Relaxed structures: V(110) on AlF3(11−20) (rhombohedral trifluoride structure)

The metal film is strained to fit the substrate, and the learned potential PET-MAD placed it. DFT then relaxed the substrate's upper half and the film's two nearest planes, with the rest of the film rigid.

The substrate's slab alone (16 Al and 48 F atoms), relaxed in r2SCAN+rVV10:
64
Lattice="0.2838 4.9942 0 -13.8675 0 0 0 0 28.4656" pbc="T T F"
F -10.87 0.873 5.5
F -3.936 0.873 5.5
F -13.116 4.122 5.5
F -6.182 4.122 5.5
F -8.668 0 6.392
F -1.734 0 6.392
Al -10.415 0.057 6.85
Al -3.481 0.057 6.85
Al -13.571 4.937 6.851
Al -6.637 4.937 6.851
F -12.135 0 7.476
F -5.201 0 7.476
F -7.142 1.531 7.646
F -0.208 1.531 7.646
F -9.909 3.464 7.646
F -2.976 3.464 7.646
F -9.968 1.031 8.248
F -3.035 1.031 8.248
F -7.084 3.963 8.249
F -0.15 3.963 8.249
F -11.992 2.497 8.707
F -5.059 2.497 8.707
Al -13.719 2.47 9.167
Al -10.266 2.525 9.167
Al -6.786 2.47 9.167
Al -3.332 2.525 9.167
F -8.526 2.497 9.636
F -1.592 2.497 9.636
F -13.46 0.996 10.129
F -6.526 0.996 10.129
F -10.524 3.998 10.129
F -3.591 3.998 10.129
F -10.647 1.524 10.634
F -3.712 1.525 10.634
F -13.344 3.466 10.637
F -6.41 3.466 10.638
F -8.664 0.008 11.104
F -1.729 0.01 11.11
Al -10.401 0.031 11.577
Al -3.47 0.031 11.577
Al -13.576 4.962 11.579
Al -6.644 4.963 11.578
F -11.847 4.981 12.028
F -4.916 4.986 12.027
F -0.275 1.449 12.526
F -7.216 1.459 12.507
F -9.811 3.517 12.474
F -2.881 3.523 12.481
F -10.051 0.963 13.1
F -3.123 0.963 13.101
F -7.003 4.031 13.108
F -0.067 4.024 13.103
F -11.99 2.471 13.276
F -5.058 2.486 13.266
Al -6.777 2.446 13.902
Al -13.712 2.451 13.911
Al -10.268 2.567 13.88
Al -3.339 2.562 13.883
F -8.526 2.472 14.358
F -1.598 2.471 14.353
F -10.696 3.512 15.155
F -3.776 3.466 15.186
F -6.299 1.697 15.285
F -13.237 1.782 15.332

The substrate's slab alone (16 Al and 48 F atoms), relaxed in r2SCAN+rVV10:
64
Lattice="0.2838 4.9942 0 -13.8675 0 0 0 0 28.4656" pbc="T T F"
F -10.87 0.873 5.5
F -3.936 0.873 5.5
F -13.116 4.122 5.5
F -6.182 4.122 5.5
F -8.668 0 6.392
F -1.734 0 6.392
Al -10.415 0.057 6.85
Al -3.481 0.057 6.85
Al -13.571 4.937 6.851
Al -6.637 4.937 6.851
F -12.135 0 7.476
F -5.201 0 7.476
F -7.142 1.531 7.646
F -0.208 1.531 7.646
F -9.909 3.464 7.646
F -2.976 3.464 7.646
F -9.968 1.031 8.248
F -3.035 1.031 8.248
F -7.084 3.963 8.249
F -0.15 3.963 8.249
F -11.992 2.497 8.707
F -5.059 2.497 8.707
Al -13.719 2.47 9.167
Al -10.266 2.525 9.167
Al -6.786 2.47 9.167
Al -3.332 2.525 9.167
F -8.526 2.497 9.636
F -1.592 2.497 9.636
F -13.46 0.996 10.129
F -6.526 0.996 10.129
F -10.524 3.998 10.129
F -3.591 3.998 10.129
F -10.642 1.528 10.637
F -3.709 1.528 10.637
F -13.343 3.466 10.637
F -6.409 3.466 10.637
F -8.668 0 11.107
F -1.734 0 11.107
Al -10.405 0.032 11.578
Al -3.472 0.032 11.578
Al -13.58 4.962 11.578
Al -6.646 4.962 11.578
F -12.134 0 12.027
F -5.201 0 12.027
F -7.227 1.462 12.497
F -0.293 1.462 12.497
F -9.825 3.532 12.498
F -2.891 3.532 12.498
F -10.052 0.965 13.104
F -3.118 0.965 13.104
F -6.999 4.029 13.104
F -0.065 4.029 13.104
F -11.992 2.497 13.266
F -5.059 2.497 13.266
Al -13.712 2.438 13.893
Al -6.778 2.438 13.893
Al -10.272 2.555 13.894
Al -3.339 2.555 13.894
F -8.525 2.497 14.355
F -1.592 2.497 14.355
F -13.255 1.612 15.238
F -6.322 1.612 15.238
F -10.73 3.377 15.241
F -3.797 3.377 15.241

The strained film alone (44 V atoms), relaxed in r2SCAN+rVV10:
44
Lattice="0.2838 4.9942 0 -13.8675 0 0 0 0 28.4656" pbc="T T F"
V -4.122 0.439 17.64
V -1.575 0.893 17.64
V -12.895 1.347 17.64
V -10.348 1.801 17.64
V -7.801 2.255 17.64
V -5.254 2.709 17.64
V -2.706 3.163 17.64
V -0.159 3.617 17.64
V -11.48 4.071 17.64
V -8.932 4.525 17.64
V -6.385 4.979 17.64
V -11.056 0.44 19.618
V -8.509 0.894 19.618
V -5.961 1.348 19.618
V -3.414 1.802 19.618
V -0.867 2.256 19.618
V -12.187 2.71 19.618
V -9.64 3.164 19.618
V -7.093 3.618 19.618
V -4.546 4.072 19.618
V -1.999 4.526 19.618
V -13.319 4.98 19.618
V -4.122 0.44 21.699
V -1.574 0.894 21.699
V -12.895 1.348 21.699
V -10.348 1.802 21.699
V -7.8 2.256 21.699
V -5.253 2.71 21.699
V -2.706 3.164 21.699
V -0.159 3.618 21.699
V -11.479 4.072 21.699
V -8.932 4.526 21.699
V -6.385 4.98 21.699
V -11.055 0.44 23.803
V -8.508 0.894 23.803
V -5.961 1.348 23.803
V -3.414 1.802 23.803
V -0.867 2.256 23.803
V -12.187 2.71 23.803
V -9.64 3.164 23.803
V -7.093 3.618 23.803
V -4.546 4.072 23.803
V -1.998 4.526 23.803
V -13.319 4.98 23.803
